Relaxed structures from a DFT study of the Σ7 (321)[-111] symmetric tilt grain boundary in rock-salt TiC

They can include metastable forms and reference structures, such as a clean host or a free molecule. Learned potentials proposed many of the starting structures, and made any amorphous part.

One form of the boundary (84 C and 84 Ti atoms), relaxed in r2SCAN:
168
Lattice="7.4956 0 0 2.4985 9.3486 0 0 0 24.7267" pbc="T T T"
C 1.541 0.323 0.016
Ti 5.291 0.329 0.015
Ti 2.801 5.006 0.011
C 6.54 4.999 0.01
Ti 2.805 1.996 0.568
C 6.547 1.993 0.592
C 4.046 6.667 0.591
Ti 7.799 6.674 0.571
Ti 7.796 3.667 1.133
Ti 5.289 8.344 1.141
C 4.052 3.664 1.168
C 9.05 8.337 1.171
Ti 0.284 0.653 1.721
C 1.539 5.338 1.748
Ti 5.287 5.325 1.711
C 4.037 0.658 1.751
C 1.546 2.326 2.311
Ti 5.294 2.326 2.315
Ti 2.799 7.012 2.312
C 6.536 6.992 2.316
Ti 2.812 3.981 2.868
Ti 7.786 8.668 2.878
C 6.546 4 2.975
C 4.032 8.682 2.975
Ti 2.776 0.985 3.424
Ti 7.779 5.658 3.399
C 6.544 1.004 3.548
C 4.038 5.66 3.563
Ti 7.877 2.665 3.93
Ti 5.348 7.311 3.941
C 4.053 2.615 4.008
C 9.066 7.299 4.042
C 1.596 4.297 4.63
Ti 5.323 4.369 4.611
C 6.564 8.939 4.616
Ti 2.772 9.132 4.629
Ti 5.202 1.23 5.206
Ti 2.695 5.919 5.153
C 1.502 1.386 5.308
C 6.438 6.039 5.32
Ti 2.978 2.98 5.644
Ti 7.895 7.624 5.603
C 8.505 3.966 5.889
C 6.032 8.74 5.919
C 5.31 3.03 6.455
C 6.394 0.14 6.6
Ti 7.442 2.255 6.648
Ti 4.855 6.925 6.713
C 9.711 8.344 6.89
C 3.485 5.303 7.023
Ti 7.141 5.236 7.148
Ti 2.224 0.573 7.171
C 5.931 3.602 7.608
C 3.455 8.311 7.687
Ti 2.116 3.815 7.912
Ti 7.151 8.412 7.923
C 0.987 1.982 8.317
C 5.99 6.676 8.318
Ti 4.662 2.056 8.404
Ti 2.223 6.674 8.392
C 3.466 0.362 8.869
Ti 4.679 5.006 8.94
C 8.419 5.042 8.878
Ti 7.249 0.302 8.97
C 3.461 3.341 9.455
Ti 7.178 3.3 9.512
Ti 4.676 7.992 9.528
C 8.455 8.015 9.486
C 5.94 1.673 10.015
C 3.448 6.342 10.045
Ti 2.194 1.682 10.095
Ti 7.189 6.34 10.087
C 0.953 0.004 10.624
C 5.945 4.671 10.612
Ti 4.708 0.016 10.671
Ti 2.195 4.691 10.685
C 0.944 3.009 11.207
Ti 4.702 3.016 11.238
Ti 2.196 7.68 11.242
C 5.939 7.686 11.217
C 3.452 1.341 11.8
Ti 7.199 1.341 11.814
Ti 4.7 6.017 11.808
C 8.446 6.014 11.801
C 3.454 4.349 12.374
Ti 7.193 4.343 12.375
Ti 4.703 9.02 12.378
C 8.453 9.025 12.379
Ti 2.195 2.675 12.934
Ti 7.189 7.353 12.932
C 5.948 2.682 12.955
C 3.447 7.355 12.956
C 0.944 1.011 13.534
Ti 4.705 1.005 13.504
Ti 2.198 5.681 13.496
C 5.942 5.685 13.531
Ti 4.707 4.024 14.074
C 8.455 4.011 14.112
C 5.957 8.69 14.114
Ti 9.71 8.695 14.084
Ti 7.195 2.337 14.676
C 3.458 2.356 14.679
Ti 4.701 7.023 14.678
C 8.448 7.023 14.674
Ti 2.208 0.681 15.241
Ti 7.182 5.368 15.231
C 5.962 0.667 15.338
C 3.448 5.348 15.338
Ti 2.215 3.691 15.763
Ti 7.219 8.363 15.788
C 5.956 3.689 15.926
C 3.45 8.345 15.912
Ti 4.646 2.037 16.304
Ti 2.117 6.684 16.293
C 0.928 2.05 16.405
C 5.942 6.734 16.372
Ti 7.222 0.217 16.992
C 3.43 0.41 16.979
Ti 4.671 4.98 16.974
C 8.398 5.051 16.994
Ti 7.299 3.43 17.517
Ti 4.792 8.118 17.569
C 3.556 3.31 17.684
C 8.492 7.962 17.671
Ti 2.099 1.724 17.966
Ti 7.016 6.369 18.008
C 3.962 0.609 18.282
C 1.49 5.383 18.253
C 4.684 6.319 18.818
Ti 2.552 7.093 19.011
C 3.6 9.209 18.964
Ti 5.139 2.424 19.077
C 0.283 1.005 19.253
C 6.509 4.045 19.386
Ti 2.853 4.112 19.511
Ti 7.77 8.776 19.535
C 4.063 5.747 19.971
C 6.539 1.038 20.05
Ti 2.843 0.937 20.287
Ti 7.878 5.534 20.275
C 4.004 2.673 20.681
C 9.007 7.367 20.68
Ti 7.771 2.675 20.756
Ti 5.332 7.293 20.767
C 1.575 4.306 21.242
C 6.528 8.986 21.232
Ti 5.316 4.343 21.303
Ti 2.745 9.046 21.334
C 1.539 1.334 21.85
C 6.534 6.008 21.819
Ti 5.319 1.356 21.891
Ti 2.816 6.049 21.875
C 6.546 3.007 22.408
C 4.054 7.676 22.379
Ti 2.805 3.009 22.45
Ti 7.8 7.667 22.458
C 4.049 4.677 22.976
Ti 7.799 4.657 23.049
Ti 5.286 9.332 23.035
C 9.041 9.345 22.987
C 4.056 1.662 23.58
Ti 7.798 1.668 23.606
Ti 5.292 6.332 23.601
C 9.05 6.339 23.571
C 1.548 3.335 24.164
Ti 5.294 3.331 24.171
Ti 2.795 8.008 24.177
C 6.542 8.008 24.164

One form of the boundary (42 C and 42 Ti atoms), relaxed in r2SCAN:
84
Lattice="4.997 4.6743 0 -2.4985 4.6743 0 0 0 24.9495" pbc="T T T"
C 0.169 2.553 0.318
Ti 1.421 7.229 0.325
Ti 1.422 4.223 0.883
C 2.671 8.896 0.906
Ti -1.085 5.893 1.443
C 2.678 5.89 1.483
Ti -1.088 2.876 2.034
C 2.658 2.889 2.058
C 0.163 4.55 2.626
Ti 3.931 4.566 2.622
Ti 1.413 6.223 3.155
C 0.158 1.565 3.286
Ti 1.4 3.209 3.712
C 2.667 7.89 3.85
Ti -1.038 4.88 4.26
C 2.722 4.842 4.395
C 0.192 6.54 4.891
Ti 3.906 6.655 4.985
Ti 1.348 8.127 5.447
C 0.02 3.649 5.662
Ti 1.426 5.19 5.853
C -0.358 6.446 6.212
C 2.45 6.721 6.777
Ti -1.357 4.73 7.123
Ti 0.959 2.956 7.583
C 2.246 7.842 7.55
C -0.116 1.407 8.168
Ti 0.999 6.218 8.315
C -0.145 4.43 8.697
Ti 3.631 4.468 8.793
C 2.302 2.803 9.301
Ti -1.406 2.737 9.376
C 2.326 5.792 9.868
Ti 1.078 1.107 9.968
Ti 1.084 4.121 10.486
C 2.321 8.795 10.459
C -0.174 2.451 11.055
Ti 1.074 7.136 11.095
C -0.173 5.457 11.637
Ti 3.574 5.458 11.658
Ti -1.416 3.786 12.226
C 2.331 3.791 12.215
Ti 1.077 2.119 12.799
C 2.33 6.796 12.793
C -0.172 0.453 13.381
Ti 1.076 5.125 13.358
Ti 3.583 3.455 13.917
C -0.18 3.459 13.958
C -0.16 6.46 14.533
Ti 3.587 6.473 14.509
Ti -1.433 4.782 15.097
C 2.335 4.798 15.101
Ti 1.086 3.125 15.63
C 2.34 7.783 15.761
Ti 1.099 6.139 16.186
C -0.169 1.458 16.325
Ti 3.537 4.468 16.735
C -0.224 4.507 16.87
C 2.306 2.808 17.366
Ti -1.407 2.694 17.459
Ti 1.151 1.222 17.922
C 2.479 5.7 18.137
Ti 1.073 4.159 18.328
C 2.857 2.903 18.686
C 0.048 2.628 19.252
Ti 3.856 4.618 19.598
C 0.252 1.506 20.025
Ti 1.54 6.393 20.057
C 2.615 7.942 20.643
Ti 1.5 3.13 20.789
C 2.644 4.918 21.171
Ti -1.132 4.881 21.268
C 0.197 6.545 21.775
Ti 3.904 6.612 21.851
C 0.173 3.557 22.343
Ti 1.421 8.241 22.442
C 0.177 0.554 22.933
Ti 1.414 5.228 22.961
C 2.672 6.898 23.53
Ti 1.425 2.212 23.57
Ti -1.076 3.891 24.133
C 2.672 3.891 24.111
C 0.167 5.557 24.689
Ti 3.914 5.563 24.701

One form of the boundary (42 C and 42 Ti atoms), relaxed in r2SCAN:
84
Lattice="4.997 4.6743 0 -2.4985 4.6743 0 0 0 24.6756" pbc="T T T"
C -0.943 5.027 0.014
Ti 2.811 5.033 0.015
C -0.938 2.019 0.593
Ti 0.315 6.701 0.569
Ti 0.311 3.695 1.137
C 1.568 8.368 1.167
Ti 0.301 0.679 1.71
C 1.55 5.364 1.749
C 1.554 2.348 2.311
Ti 2.804 7.033 2.309
Ti 2.81 4.019 2.888
C -0.941 4.027 2.964
Ti 0.293 5.689 3.417
C 4.05 5.703 3.579
Ti 0.377 2.665 3.932
C 1.557 7.329 4.006
C 1.589 4.3 4.632
Ti -2.161 4.405 4.605
Ti 2.689 5.978 5.199
C -1.001 6.066 5.298
Ti 2.966 3.012 5.64
C 1.014 3.982 5.888
C 2.841 7.829 6.429
Ti -0.094 2.208 6.674
C 3.514 5.154 6.982
Ti -0.328 5.227 7.141
C -1.533 3.583 7.623
Ti 2.117 3.774 7.905
C 0.981 1.955 8.308
Ti 2.213 6.659 8.328
C 0.923 5.023 8.861
Ti 4.662 4.966 8.911
C 3.449 3.309 9.435
Ti -0.331 3.287 9.494
C 3.428 6.318 10.006
Ti -0.32 6.321 10.059
C -1.563 4.643 10.592
Ti 2.184 4.666 10.657
C 0.93 2.983 11.188
Ti 2.187 7.658 11.2
Ti -0.31 1.313 11.78
C 0.942 5.987 11.775
Ti -0.313 4.316 12.353
C 3.442 4.322 12.351
Ti 2.183 2.648 12.906
C 3.436 7.33 12.93
C 0.931 0.981 13.505
Ti 2.187 5.654 13.475
Ti 2.198 8.67 14.048
C 0.948 3.985 14.087
Ti -0.306 2.315 14.647
C 0.945 7.001 14.648
Ti -0.311 5.33 15.226
C 3.44 5.321 15.302
Ti 2.206 3.66 15.754
C -1.551 3.645 15.916
C 0.941 2.019 16.344
Ti 2.121 6.684 16.27
Ti 4.659 4.943 16.943
C 0.91 5.049 16.97
Ti -0.19 3.371 17.537
C 3.5 3.283 17.636
Ti -0.467 6.336 17.978
C 1.485 5.367 18.225
C -0.342 1.519 18.767
Ti 2.593 7.14 19.012
C -1.016 4.195 19.32
Ti 2.826 4.121 19.479
C 4.032 5.765 19.961
Ti 0.382 5.575 20.243
C 1.517 7.393 20.646
Ti 0.285 2.69 20.666
C 1.576 4.326 21.198
Ti -2.164 4.382 21.248
C -0.951 6.039 21.773
Ti 2.829 6.062 21.832
C -0.93 3.031 22.344
Ti 2.819 3.027 22.396
C 4.061 4.706 22.929
Ti 0.314 4.682 22.995
Ti 0.312 1.69 23.538
C 1.569 6.366 23.526
C 1.557 3.362 24.113
Ti 2.809 8.035 24.117

One form of the boundary (42 C and 42 Ti atoms), relaxed in r2SCAN:
84
Lattice="4.997 4.6743 0 -2.4985 4.6743 0 0 0 24.7234" pbc="T T T"
Ti 1.566 7.211 0.015
C -2.185 4.209 0.592
Ti 1.568 4.212 0.568
Ti -0.937 5.875 1.115
C 2.823 5.873 1.162
Ti -0.944 2.862 1.714
C 2.803 2.878 1.738
C 0.309 4.535 2.297
Ti 4.075 4.545 2.3
Ti 1.565 6.215 2.85
C 0.3 1.554 2.969
Ti 1.538 3.198 3.387
C 2.81 7.861 3.538
Ti -0.904 4.865 3.918
C 2.868 4.821 4.094
C 0.335 6.528 4.571
Ti -0.904 1.938 4.677
Ti 1.486 8.109 5.128
C 0.147 3.672 5.305
Ti 1.563 5.17 5.551
C -0.2 6.433 5.899
Ti -1.438 4.758 6.675
C 2.936 6.51 6.78
Ti 0.861 2.984 7.137
C -0.619 1.456 7.193
C 2.271 7.785 7.164
Ti 0.881 6.221 7.89
Ti 3.442 4.436 8.303
C -0.298 4.453 8.291
C 2.159 2.807 8.869
Ti 3.4 7.482 8.942
C 2.191 5.794 9.468
Ti 0.972 1.114 9.588
C 2.174 8.826 10.002
Ti 0.941 4.117 10.061
C -0.307 2.453 10.61
Ti 0.938 7.143 10.67
C -0.325 5.474 11.201
Ti 3.433 5.475 11.196
Ti -1.565 3.795 11.806
C 2.19 3.801 11.784
Ti 0.932 2.137 12.376
C 2.187 6.815 12.357
Ti 0.93 5.137 12.93
C 4.684 5.14 12.954
C -0.325 3.475 13.524
Ti 3.435 3.474 13.477
C -0.304 6.47 14.1
Ti 3.443 6.486 14.075
Ti -1.576 4.804 14.662
C 2.19 4.814 14.658
Ti 0.934 3.134 15.211
C 2.199 7.794 15.33
Ti 0.96 6.151 15.749
C -0.311 1.487 15.9
Ti 3.402 4.484 16.28
C -0.369 4.528 16.455
C 2.164 2.82 16.932
Ti 3.403 7.41 17.039
Ti 1.012 1.24 17.49
C 2.352 5.677 17.666
Ti 0.936 4.178 17.913
C 2.699 2.916 18.261
Ti 3.936 4.591 19.036
C -0.438 2.839 19.141
C 0.228 1.563 19.525
Ti 1.638 6.365 19.499
C 3.118 7.893 19.554
Ti 1.617 3.128 20.251
Ti -0.944 4.913 20.665
C 2.797 4.896 20.652
C 0.339 6.542 21.231
Ti -0.901 1.867 21.303
C 0.308 3.555 21.83
Ti 1.526 8.235 21.95
C 0.325 0.522 22.364
Ti 1.558 5.232 22.423
Ti 1.561 2.205 23.032
C 2.806 6.896 22.972
Ti -0.935 3.874 23.558
C 2.824 3.875 23.562
C 0.309 5.548 24.145
Ti 4.064 5.554 24.168
C 0.312 2.534 24.719

The cleaved cell (42 C and 42 Ti atoms, net moment 2.1 μB), relaxed in r2SCAN:
84
Lattice="4.997 4.6743 0 -2.4985 4.6743 0 0 0 37.9495" pbc="T T F"
C -0.364 6.4 6.827
Ti -1.39 4.804 7.341
C -1.274 2.521 7.525
Ti 0.95 2.973 7.792
C 2.461 7.712 7.796
C -0.422 1.488 8.158
Ti 0.923 6.222 8.383
C -0.181 4.511 8.962
Ti 3.644 4.419 9.064
C 2.288 2.806 9.469
Ti -1.449 2.771 9.717
C 2.333 5.761 10.091
Ti 1.083 1.122 10.24
Ti 1.075 4.137 10.672
C 2.3 8.801 10.689
C -0.168 2.441 11.297
Ti 1.062 7.111 11.334
Ti 3.553 5.447 11.904
C -0.191 5.464 11.852
C 2.322 3.783 12.445
Ti -1.427 3.786 12.491
Ti 1.069 2.123 13.038
C 2.314 6.791 13.021
C -0.184 0.446 13.616
Ti 1.064 5.115 13.592
Ti 3.571 3.448 14.153
C -0.188 3.455 14.19
Ti 3.575 6.462 14.748
C -0.17 6.454 14.766
Ti -1.443 4.778 15.333
C 2.325 4.793 15.334
Ti 1.074 3.121 15.863
C 2.327 7.776 15.993
Ti 1.09 6.131 16.419
C -0.179 1.452 16.559
Ti 3.526 4.46 16.969
C -0.234 4.5 17.101
C 2.297 2.801 17.601
Ti -1.417 2.687 17.691
Ti 1.14 1.214 18.152
C 2.467 5.696 18.37
Ti 1.064 4.154 18.558
C 2.853 2.902 18.916
C 0.042 2.627 19.486
Ti 3.847 4.614 19.835
C 0.244 1.503 20.255
Ti 1.531 6.39 20.295
C 2.607 7.939 20.877
Ti 1.489 3.128 21.027
C 2.633 4.913 21.404
Ti -1.142 4.876 21.504
C 0.188 6.541 22.006
Ti 3.895 6.609 22.088
C 0.162 3.552 22.577
Ti 1.41 8.237 22.676
C 0.167 0.55 23.169
Ti 1.404 5.223 23.198
Ti 1.417 2.206 23.805
C 2.662 6.892 23.763
C 2.662 3.885 24.344
Ti -1.087 3.888 24.364
C 0.157 5.553 24.92
Ti 3.904 5.557 24.928
C 0.159 2.55 25.505
Ti 1.409 7.225 25.501
Ti 1.412 4.21 26.071
C 2.654 8.893 26.094
Ti -1.083 5.885 26.627
C 2.663 5.879 26.671
Ti -1.092 2.88 27.187
C 2.656 2.877 27.25
C 0.157 4.554 27.806
Ti 3.901 4.554 27.782
Ti 1.405 6.212 28.324
C 0.138 1.56 28.461
Ti 1.394 3.183 28.953
C 2.65 7.882 29.024
Ti -1.034 4.87 29.422
C 2.672 4.838 29.698
Ti 3.921 6.649 30.038
C 0.205 6.512 30.159
Ti 1.349 8.119 30.55
C 0.052 3.637 30.658
Ti 1.236 5.124 31.122

The cleaved cell (42 C and 42 Ti atoms, net moment 3 μB), relaxed in r2SCAN:
84
Lattice="4.997 4.6743 0 -2.4985 4.6743 0 0 0 37.9495" pbc="T T F"
C -1.25 2.524 6.949
Ti -1.469 4.679 6.878
C 2.426 7.695 7.262
Ti 0.867 3.115 7.37
C -0.41 1.466 7.489
Ti 1.049 6.155 7.989
C -0.19 4.493 8.445
Ti 3.631 4.379 8.506
C 2.303 2.775 8.924
Ti -1.468 2.779 9.174
C 2.311 5.771 9.546
Ti 1.091 1.121 9.699
Ti 1.062 4.111 10.201
C 2.29 8.797 10.168
C -0.178 2.437 10.763
Ti 1.055 7.119 10.813
C -0.2 5.459 11.332
Ti 3.556 5.444 11.367
C 2.312 3.781 11.913
Ti -1.443 3.781 11.951
Ti 1.058 2.117 12.509
C 2.308 6.788 12.495
C -0.195 0.446 13.087
Ti 1.053 5.116 13.059
Ti 3.56 3.449 13.623
C -0.2 3.453 13.664
C -0.181 6.453 14.236
Ti 3.564 6.464 14.211
Ti -1.453 4.776 14.8
C 2.315 4.791 14.805
Ti 1.064 3.12 15.33
C 2.318 7.776 15.466
Ti 1.079 6.132 15.886
C -0.188 1.451 16.032
Ti 3.516 4.462 16.436
C -0.244 4.501 16.572
C 2.288 2.801 17.072
Ti -1.428 2.687 17.159
Ti 1.131 1.215 17.622
C 2.459 5.694 17.841
Ti 1.055 4.154 18.029
C 2.839 2.895 18.392
C 0.031 2.624 18.956
Ti 3.834 4.613 19.305
C 0.23 1.501 19.727
Ti 1.52 6.389 19.766
C 2.594 7.938 20.35
Ti 1.477 3.126 20.498
C 2.622 4.912 20.876
Ti -1.154 4.876 20.976
C 0.176 6.54 21.479
Ti 3.883 6.608 21.559
C 0.151 3.552 22.048
Ti 1.398 8.236 22.147
C 0.154 0.55 22.642
Ti 1.392 5.223 22.668
C 2.65 6.891 23.235
Ti 1.405 2.206 23.278
Ti -1.097 3.888 23.835
C 2.651 3.884 23.818
C 0.148 5.553 24.395
Ti 3.89 5.557 24.398
C 0.149 2.55 24.973
Ti 1.395 7.221 24.974
Ti 1.401 4.216 25.546
C 2.644 8.892 25.562
Ti -1.093 5.885 26.102
C 2.645 5.882 26.148
Ti -1.106 2.875 26.65
C 2.644 2.878 26.729
Ti 3.895 4.553 27.235
C 0.155 4.553 27.291
Ti 1.397 6.222 27.842
C 0.136 1.55 27.91
Ti 1.379 3.19 28.402
C 2.652 7.876 28.464
Ti -1.044 4.841 28.912
C 2.624 4.867 29.179
Ti 3.915 6.625 29.464
C 0.167 6.51 29.731
Ti 1.38 8.255 30.027
C 0.011 3.541 30.101
Ti 1.197 4.944 30.728
C 0.524 6.801 31.071
